Relaxed structures from a DFT study of N on O's site in MgO (Fm-3m)

They can include metastable forms and reference structures, such as a clean host or a free molecule. Learned potentials proposed many of the starting structures, and made any amorphous part.

A periodic cell (Mg80NO79, charge -1), relaxed in DD-r2SCAN (33.3% exact exchange):
160
Lattice="4.1658 8.3316 -8.3316 8.3316 8.3316 4.1658 8.3316 -8.3316 4.1658" pbc="T T T"
Mg 4.17 6.254 -6.254
Mg 6.248 8.332 -6.294
O 8.334 4.16 -6.245
O 6.248 6.215 -6.214
O 8.365 8.332 -6.213
O 8.332 2.082 -4.166
Mg 10.417 2.082 -4.166
O 12.462 2.117 -4.166
Mg 4.165 4.166 -4.165
O 6.249 4.159 -4.159
Mg 8.33 4.167 -4.166
O 10.407 4.173 -4.164
O 4.16 6.246 -4.159
O 8.334 6.246 -4.158
Mg 10.412 6.249 -4.165
O 12.498 6.25 -4.163
Mg 6.247 6.25 -4.169
O 6.247 8.332 -4.162
Mg 8.329 8.332 -4.168
O 10.422 8.332 -4.155
Mg 12.496 8.332 -4.163
O 8.334 10.417 -4.158
Mg 10.412 10.414 -4.165
O 12.498 10.413 -4.163
O 10.407 12.491 -4.164
O 12.462 14.546 -4.166
Mg 6.246 0 -2.08
O 8.331 0 -2.082
Mg 10.416 0 -2.084
O 2.083 2.117 -2.117
Mg 4.16 2.077 -2.077
O 6.255 2.085 -2.085
Mg 8.331 2.083 -2.082
O 10.406 2.085 -2.079
Mg 12.502 2.077 -2.088
O 4.168 4.172 -2.085
Mg 6.247 4.164 -2.082
O 8.331 4.166 -2.082
Mg 10.415 4.164 -2.083
O 12.493 4.172 -2.079
Mg 14.58 4.162 -2.083
O 16.666 4.172 -2.079
O 6.247 6.249 -2.083
Mg 8.331 6.248 -2.082
O 10.415 6.249 -2.081
Mg 12.497 6.247 -2.081
O 14.582 6.25 -2.084
Mg 6.247 8.332 -2.086
O 8.331 8.332 -2.082
Mg 10.415 8.332 -2.078
O 12.501 8.332 -2.082
Mg 14.582 8.332 -2.082
Mg 8.331 10.415 -2.082
O 10.415 10.414 -2.081
Mg 12.497 10.416 -2.08
O 14.582 10.413 -2.084
Mg 10.415 12.499 -2.083
O 12.493 12.492 -2.079
Mg 14.58 12.501 -2.083
O 12.461 0 -2.048
O 14.579 2.117 -2.048
O 10.413 -4.159 -0.006
Mg 6.245 -2.082 0.001
O 8.33 -2.082 0.001
Mg 10.413 -2.082 -0.001
Mg 0.046 0 0
N 2.082 0 0.001
Mg 4.119 0 0.001
O 6.251 0 0.002
Mg 8.327 0 0.001
O 10.404 0 0.009
Mg 12.497 0 -0.004
Mg 2.082 2.036 0.001
O 4.199 2.117 0.001
Mg 6.245 2.082 0.001
O 8.33 2.082 0.001
Mg 10.413 2.082 -0.001
O 12.492 2.086 0.006
Mg 14.579 2.082 -0.003
Mg 4.164 4.162 0
O 6.254 4.173 -0.001
Mg 8.332 4.167 0.001
O 10.413 4.159 -0.006
Mg 12.497 4.166 0.001
O 14.581 4.173 0.007
Mg 16.662 4.164 0
Mg 6.25 6.249 0
O 8.328 6.246 -0.007
O 12.502 6.246 -0.005
Mg 14.58 6.249 0.002
O 16.664 6.249 0
Mg 10.414 6.25 0.004
Mg 18.749 6.25 0
Mg 8.333 8.332 0.003
O 10.415 8.332 -0.003
Mg 12.497 8.332 0.005
O 14.59 8.332 -0.008
Mg 16.667 8.332 0
O 18.742 8.332 -0.001
Mg 10.414 10.413 0.004
O 12.502 10.417 -0.005
Mg 14.58 10.414 0.002
O 10.414 6.215 2.049
O 8.297 8.332 2.048
O 12.532 8.332 2.049
Mg 6.248 -4.166 2.083
O 8.328 -4.16 2.08
Mg 10.414 -4.17 2.085
Mg 4.16 -2.077 2.079
O 6.254 -2.085 2.088
Mg 8.329 -2.084 2.084
O 10.412 -2.082 2.085
Mg 12.496 -2.084 2.082
Mg 6.244 0 2.083
O 8.33 0 2.087
Mg 10.412 0 2.083
O 12.493 0 2.083
Mg 4.16 2.077 2.078
O 6.254 2.086 2.088
Mg 8.329 2.084 2.084
O 10.412 2.082 2.085
Mg 12.496 2.084 2.082
O 14.579 2.082 2.082
Mg 6.248 4.166 2.083
O 8.328 4.16 2.08
Mg 10.414 4.17 2.085
O 12.5 4.16 2.08
Mg 14.579 4.167 2.084
O 16.663 4.166 2.083
O 6.242 6.246 2.079
O 14.587 6.246 2.081
Mg 16.663 6.248 2.083
O 18.738 6.246 2.086
Mg 8.337 6.254 2.088
Mg 12.492 6.254 2.089
Mg 10.414 8.332 2.13
Mg 8.332 -4.17 4.167
O 10.414 -4.162 4.166
Mg 10.414 -2.087 4.166
O 12.495 -2.082 4.164
O 10.414 0 4.166
Mg 12.497 0 4.164
O 14.571 0 4.156
Mg 10.414 2.087 4.166
O 12.495 2.082 4.164
Mg 14.581 2.082 4.166
O 16.66 2.085 4.159
Mg 8.332 4.17 4.167
O 10.414 4.163 4.166
Mg 12.496 4.17 4.166
O 14.586 4.159 4.165
Mg 16.663 4.164 4.167
O 12.531 6.215 4.167
Mg 10.414 6.295 4.166
Mg 12.499 -2.084 6.249
O 12.497 0 6.245
Mg 14.584 0 6.249
Mg 12.499 2.084 6.249
O 14.574 2.086 6.244
Mg 16.668 2.077 6.254

A periodic cell (Mg80NO79, charge +1, net moment 2 μB), relaxed in r2SCAN:
160
Lattice="4.2038 8.4076 -8.4076 8.4076 8.4076 4.2038 8.4076 -8.4076 4.2038" pbc="T T T"
Mg 4.201 6.291 -6.287
O 6.303 6.309 -6.309
Mg 6.305 8.406 -6.293
O 8.412 2.101 -4.207
Mg 10.507 2.098 -4.202
Mg 4.209 4.206 -4.202
O 6.311 4.207 -4.203
Mg 8.409 4.204 -4.205
O 10.514 4.198 -4.209
Mg 12.61 4.219 -4.203
O 4.207 6.306 -4.197
Mg 6.308 6.306 -4.203
O 8.408 6.305 -4.208
Mg 10.509 6.308 -4.208
O 12.608 6.307 -4.203
O 6.305 8.408 -4.203
Mg 8.408 8.409 -4.212
O 10.508 8.408 -4.209
O 8.403 10.509 -4.209
Mg 10.508 10.507 -4.207
O 12.611 10.506 -4.202
O 10.506 12.607 -4.203
Mg 12.608 12.592 -4.188
O 12.602 14.702 -4.193
Mg 12.581 -0.029 -4.105
Mg 6.311 0.002 -2.1
O 8.405 0.001 -2.099
Mg 10.494 -0.003 -2.082
O 12.607 -0.004 -2.084
O 2.11 2.112 -2.111
Mg 4.223 2.118 -2.104
O 6.312 2.107 -2.102
Mg 8.408 2.103 -2.1
O 10.513 2.1 -2.103
Mg 12.608 2.103 -2.087
O 14.703 2.095 -2.11
O 4.21 4.209 -2.099
Mg 6.31 4.208 -2.1
O 8.411 4.212 -2.095
Mg 10.509 4.204 -2.101
O 12.607 4.196 -2.108
Mg 14.707 4.199 -2.103
O 16.808 4.199 -2.104
O 6.315 6.313 -2.092
Mg 8.41 6.305 -2.116
O 10.505 6.308 -2.1
Mg 12.609 6.305 -2.103
O 14.706 6.301 -2.101
Mg 16.795 6.29 -2.099
Mg 6.305 8.409 -2.114
O 8.411 8.411 -2.119
Mg 10.524 8.411 -2.121
O 12.613 8.407 -2.104
Mg 14.707 8.406 -2.103
O 16.797 8.404 -2.098
Mg 8.41 10.525 -2.12
O 10.51 10.511 -2.106
Mg 12.614 10.51 -2.103
O 14.713 10.511 -2.102
Mg 16.801 10.513 -2.102
Mg 10.509 12.612 -2.101
O 12.612 12.609 -2.098
Mg 14.713 12.612 -2.101
Mg 8.437 8.437 -0.098
O 10.512 -4.199 0.001
Mg 6.306 -2.099 0
O 8.407 -2.099 0
Mg 10.51 -2.099 0.004
O 2.069 0 -0.033
Mg 4.217 0.001 0.002
O 6.305 0.001 0
Mg 8.406 0 0.004
O 10.51 0 0.006
Mg 12.61 -0.001 0.009
Mg 2.101 2.103 -0.006
O 4.2 2.098 -0.005
Mg 6.308 2.1 0
O 8.41 2.101 0.001
Mg 10.509 2.099 0.005
O 12.61 2.102 0.005
Mg 14.71 2.102 0
Mg 4.203 4.204 0.001
O 6.311 4.207 0.005
Mg 8.408 4.189 0
O 10.504 4.21 0.007
Mg 12.609 4.204 0.002
O 14.707 4.201 0
Mg 16.809 4.201 -0.001
Mg 6.305 6.305 0.007
O 8.408 6.337 0.033
Mg 10.51 6.31 -0.001
O 12.606 6.307 0.004
Mg 14.71 6.302 0.001
O 16.809 6.303 0.001
Mg 18.902 6.291 0.015
O 10.52 8.416 -0.009
Mg 12.629 8.411 -0.014
O 14.713 8.408 0.001
Mg 16.797 8.405 0.015
O 18.906 8.399 0.01
Mg 10.524 10.525 -0.014
O 12.617 10.512 0
Mg 14.715 10.514 0
Mg 6.302 -4.188 2.1
O 8.41 -4.185 2.099
Mg 10.525 -4.184 2.1
Mg 4.201 -2.101 2.099
O 6.302 -2.099 2.1
Mg 8.408 -2.092 2.101
O 10.513 -2.098 2.105
Mg 12.616 -2.099 2.106
O 4.192 0 2.092
Mg 6.305 0 2.101
O 8.407 0 2.102
Mg 10.509 0 2.104
O 12.622 0 2.113
Mg 4.198 2.099 2.099
O 6.301 2.098 2.1
Mg 8.406 2.092 2.104
O 10.512 2.099 2.105
Mg 12.613 2.101 2.105
O 14.715 2.099 2.107
Mg 6.289 4.184 2.105
O 8.405 4.185 2.106
Mg 10.512 4.188 2.104
O 12.604 4.21 2.105
Mg 14.712 4.204 2.102
O 16.813 4.206 2.099
Mg 8.38 6.204 2.132
O 6.296 6.296 2.112
O 10.478 6.336 2.102
Mg 12.625 6.303 2.103
O 14.712 6.304 2.103
Mg 16.811 6.306 2.104
O 18.915 6.305 2.107
N 8.407 8.408 2.102
Mg 10.61 8.435 2.074
O 12.628 8.411 2.099
O 8.406 -6.337 4.172
O 10.503 -4.207 4.2
Mg 10.506 -2.1 4.204
O 12.614 -2.098 4.21
Mg 8.408 0 4.201
O 10.509 0 4.205
Mg 12.597 -0.001 4.203
O 14.745 0.001 4.238
Mg 10.508 2.099 4.205
O 12.618 2.097 4.21
Mg 14.718 2.104 4.203
O 16.823 2.113 4.194
O 10.508 4.206 4.201
Mg 12.611 4.204 4.204
O 14.714 4.202 4.208
Mg 16.818 4.223 4.189
Mg 10.504 6.303 4.205
O 12.603 6.311 4.198
Mg 14.611 -0.027 6.335
O 14.744 2.071 6.306
Mg 16.842 2.204 6.277
O 12.618 4.198 6.304

A periodic cell (Mg80NO79, net moment 1 μB), relaxed in r2SCAN:
160
Lattice="4.2038 8.4076 -8.4076 8.4076 8.4076 4.2038 8.4076 -8.4076 4.2038" pbc="T T T"
Mg 4.2 6.308 -6.306
O 6.302 6.31 -6.311
Mg 6.302 8.41 -6.305
Mg 8.404 10.508 -6.304
Mg 12.582 0.028 -4.173
O 8.404 2.103 -4.205
Mg 10.507 2.104 -4.199
O 12.611 2.13 -4.176
O 2.103 4.207 -4.205
Mg 4.205 4.207 -4.206
O 6.306 4.207 -4.208
Mg 8.406 4.203 -4.207
O 10.507 4.206 -4.205
Mg 12.612 4.212 -4.194
O 4.203 6.308 -4.205
Mg 6.304 6.307 -4.206
O 8.406 6.305 -4.208
Mg 10.509 6.305 -4.206
O 6.305 8.408 -4.203
Mg 8.407 8.406 -4.205
O 10.51 8.407 -4.206
O 8.407 10.507 -4.202
Mg 10.509 10.509 -4.203
O 10.507 12.609 -4.201
Mg 6.304 0.001 -2.1
O 8.399 0 -2.094
Mg 10.499 0.001 -2.093
O 12.606 0.004 -2.096
O 2.13 2.13 -2.102
Mg 4.212 2.113 -2.103
O 6.306 2.103 -2.103
Mg 8.405 2.102 -2.102
O 10.506 2.104 -2.095
Mg 12.61 2.111 -2.092
O 14.713 2.101 -2.098
O 4.21 4.212 -2.103
Mg 6.306 4.206 -2.104
O 8.407 4.198 -2.109
Mg 10.509 4.204 -2.101
O 12.611 4.21 -2.094
Mg 14.712 4.202 -2.099
O 16.807 4.196 -2.1
O 6.305 6.307 -2.105
Mg 8.408 6.297 -2.111
O 10.512 6.304 -2.107
Mg 12.613 6.306 -2.101
O 14.712 6.305 -2.1
Mg 16.806 6.295 -2.1
Mg 6.308 8.406 -2.102
O 8.412 8.404 -2.107
Mg 10.519 8.407 -2.11
O 12.619 8.408 -2.109
Mg 14.714 8.407 -2.103
O 16.809 8.404 -2.098
Mg 8.41 10.507 -2.101
O 10.511 10.511 -2.104
Mg 12.613 10.511 -2.104
O 14.714 10.511 -2.105
Mg 16.814 10.508 -2.101
Mg 10.509 12.612 -2.101
O 12.611 12.615 -2.106
Mg 14.712 12.615 -2.106
Mg 6.304 -2.102 0.001
O 8.406 -2.102 0.002
Mg 10.509 -2.101 0
O 2.093 0.007 -0.008
Mg 4.203 0.002 -0.001
O 6.303 0 0.002
Mg 8.404 0 0.003
O 10.508 0.001 0.003
Mg 12.611 0.001 0.002
Mg 2.103 2.107 0.002
O 4.204 2.102 0.002
Mg 6.304 2.101 0.001
O 8.406 2.101 0.001
Mg 10.509 2.102 0.003
O 12.612 2.102 0.005
Mg 14.714 2.101 0.003
Mg 4.203 4.204 0
O 6.303 4.199 -0.002
Mg 8.406 4.196 -0.009
O 10.51 4.202 0.002
Mg 12.611 4.205 0.004
O 14.712 4.201 0.005
Mg 16.812 4.201 0.003
Mg 6.304 6.301 -0.001
O 8.407 6.278 -0.027
Mg 10.511 6.304 -0.004
O 12.614 6.305 0.002
Mg 14.712 6.303 0.003
O 16.808 6.301 0.005
Mg 18.91 6.303 0.003
Mg 8.435 8.38 -0.029
O 10.538 8.408 -0.028
Mg 12.62 8.409 -0.009
O 14.713 8.408 0
Mg 16.806 8.406 0.01
O 18.888 8.407 0.028
Mg 10.515 10.512 -0.002
O 12.617 10.514 -0.005
Mg 14.714 10.512 -0.002
Mg 6.307 -4.203 2.103
O 8.411 -4.198 2.105
Mg 10.519 -4.195 2.102
Mg 4.2 -2.101 2.098
O 6.304 -2.102 2.101
Mg 8.408 -2.1 2.103
O 10.511 -2.099 2.102
Mg 12.614 -2.1 2.102
O 4.2 0 2.1
Mg 6.304 0 2.102
O 8.407 0 2.102
Mg 10.51 0.001 2.103
O 12.614 0.001 2.105
O 6.303 2.099 2.103
Mg 8.406 2.101 2.102
O 10.51 2.102 2.104
Mg 12.614 2.101 2.107
O 14.716 2.098 2.108
Mg 6.295 4.195 2.102
O 8.403 4.198 2.099
Mg 10.507 4.203 2.101
O 12.61 4.205 2.105
Mg 14.713 4.201 2.107
O 16.814 4.2 2.107
O 6.277 6.278 2.103
Mg 8.379 6.275 2.075
O 10.501 6.314 2.096
Mg 12.611 6.307 2.102
O 14.711 6.304 2.105
Mg 16.812 6.304 2.105
O 18.914 6.304 2.105
N 8.407 8.408 2.102
Mg 10.54 8.436 2.074
O 12.616 8.412 2.099
O 10.512 -4.198 4.207
O 8.408 -2.1 4.203
Mg 10.51 -2.101 4.204
O 12.61 -2.102 4.203
Mg 8.41 0 4.202
O 10.511 0 4.203
Mg 12.611 -0.002 4.206
O 14.721 -0.007 4.212
O 8.408 2.102 4.202
Mg 10.51 2.102 4.203
O 12.615 2.099 4.207
Mg 14.724 2.091 4.216
O 16.822 2.095 4.212
Mg 8.405 4.204 4.202
O 10.507 4.207 4.2
Mg 12.611 4.204 4.204
O 14.715 4.201 4.208
Mg 16.817 4.204 4.207
O 8.399 6.313 4.197
Mg 10.498 6.317 4.193
O 12.607 6.308 4.201
Mg 14.682 -0.028 6.334
O 14.721 2.094 6.313
Mg 16.843 2.133 6.333
O 12.612 4.203 6.303

A periodic cell (Mg80NO79, charge -1), relaxed in r2SCAN:
160
Lattice="4.2038 8.4076 -8.4076 8.4076 8.4076 4.2038 8.4076 -8.4076 4.2038" pbc="T T T"
Mg 6.305 8.408 -6.354
O 8.41 4.198 -6.302
Mg 4.208 6.311 -6.311
O 6.305 6.272 -6.271
O 8.441 8.408 -6.27
O 8.408 2.101 -4.204
Mg 10.513 2.1 -4.204
O 12.576 2.136 -4.204
Mg 4.203 4.204 -4.203
O 6.306 4.197 -4.197
Mg 8.406 4.205 -4.204
O 10.502 4.211 -4.202
O 4.198 6.303 -4.197
Mg 6.304 6.307 -4.207
O 8.41 6.303 -4.196
Mg 10.507 6.306 -4.203
O 12.612 6.307 -4.201
O 6.304 8.408 -4.2
Mg 8.405 8.408 -4.206
O 10.517 8.408 -4.193
Mg 12.61 8.408 -4.201
O 8.41 10.512 -4.196
Mg 10.507 10.509 -4.203
O 12.612 10.509 -4.201
O 10.502 12.605 -4.202
O 12.576 14.679 -4.203
Mg 6.302 0 -2.099
O 8.407 0 -2.101
Mg 10.511 0 -2.103
O 12.575 0 -2.067
O 2.102 2.136 -2.136
Mg 4.198 2.096 -2.096
O 6.312 2.104 -2.104
Mg 8.407 2.102 -2.101
O 10.501 2.104 -2.098
Mg 12.616 2.096 -2.107
O 14.712 2.136 -2.067
O 4.206 4.21 -2.104
Mg 6.304 4.202 -2.101
O 8.407 4.204 -2.101
Mg 10.51 4.202 -2.102
O 12.608 4.21 -2.098
Mg 14.713 4.2 -2.103
O 16.818 4.21 -2.098
O 6.304 6.306 -2.103
Mg 8.407 6.306 -2.101
O 10.51 6.306 -2.1
Mg 12.611 6.304 -2.099
O 14.715 6.307 -2.103
Mg 6.304 8.408 -2.106
O 8.407 8.408 -2.101
Mg 10.51 8.408 -2.097
O 12.615 8.408 -2.101
Mg 14.715 8.408 -2.101
Mg 8.407 10.51 -2.101
O 10.51 10.509 -2.1
Mg 12.611 10.511 -2.099
O 14.715 10.509 -2.103
Mg 10.51 12.613 -2.102
O 12.608 12.606 -2.098
Mg 14.713 12.616 -2.103
O 10.507 -4.197 -0.006
Mg 6.301 -2.1 0.001
O 8.406 -2.101 0.002
Mg 10.508 -2.101 -0.001
Mg 0.048 0 0
N 2.101 0 0.001
Mg 4.155 0 0.001
O 6.308 0 0.002
Mg 8.403 0 0.001
O 10.499 0 0.009
Mg 12.611 0 -0.004
Mg 2.101 2.053 0
O 4.238 2.136 0.001
Mg 6.301 2.1 0.001
O 8.406 2.101 0.002
Mg 10.508 2.101 -0.001
O 12.606 2.105 0.006
Mg 14.712 2.1 -0.003
Mg 4.202 4.2 0
O 6.312 4.211 -0.001
Mg 8.408 4.205 0.001
O 10.507 4.197 -0.006
Mg 12.611 4.204 0.001
O 14.714 4.211 0.007
Mg 16.814 4.202 0
Mg 6.307 6.306 0
O 8.404 6.303 -0.007
Mg 10.509 6.307 0.004
O 12.616 6.303 -0.005
Mg 14.713 6.306 0.002
O 16.816 6.306 0
Mg 18.92 6.307 0
Mg 8.409 8.408 0.003
O 10.51 8.408 -0.003
Mg 12.61 8.408 0.005
O 14.723 8.408 -0.008
Mg 16.819 8.408 0
O 18.913 8.408 -0.001
Mg 10.509 10.508 0.004
O 12.616 10.512 -0.005
Mg 14.713 10.509 0.002
Mg 6.305 -4.204 2.102
O 8.404 -4.198 2.099
Mg 10.509 -4.208 2.104
Mg 4.198 -2.096 2.098
O 6.311 -2.104 2.107
Mg 8.405 -2.103 2.103
O 10.507 -2.101 2.104
Mg 12.61 -2.103 2.1
Mg 6.301 0 2.102
O 8.406 0 2.106
Mg 10.507 0 2.102
O 12.607 0 2.102
Mg 4.198 2.096 2.098
O 6.311 2.105 2.107
Mg 8.405 2.103 2.103
O 10.507 2.101 2.104
Mg 12.61 2.103 2.101
O 14.712 2.101 2.101
Mg 6.305 4.204 2.102
O 8.404 4.198 2.099
Mg 10.509 4.208 2.104
O 12.614 4.198 2.099
Mg 14.712 4.205 2.103
O 16.815 4.204 2.102
O 6.299 6.303 2.098
Mg 8.412 6.311 2.107
O 10.509 6.272 2.068
Mg 12.606 6.311 2.108
O 14.72 6.303 2.1
Mg 16.815 6.306 2.102
O 18.909 6.303 2.105
O 8.373 8.408 2.067
O 12.646 8.408 2.068
Mg 10.509 8.408 2.151
Mg 8.408 -4.208 4.205
O 10.509 -4.201 4.204
Mg 10.509 -2.106 4.204
O 12.609 -2.101 4.202
O 10.509 0 4.204
Mg 12.611 0 4.202
O 14.704 0 4.194
Mg 10.509 2.106 4.204
O 12.609 2.101 4.202
Mg 14.714 2.101 4.204
O 16.812 2.104 4.197
Mg 8.408 4.208 4.205
O 10.509 4.201 4.204
Mg 12.609 4.208 4.204
O 14.719 4.197 4.203
Mg 16.815 4.202 4.205
O 12.645 6.272 4.205
Mg 10.509 6.355 4.204
Mg 12.613 -2.103 6.306
O 12.611 0 6.302
Mg 14.717 0 6.307
Mg 12.613 2.103 6.306
O 14.707 2.105 6.301
Mg 16.82 2.096 6.311
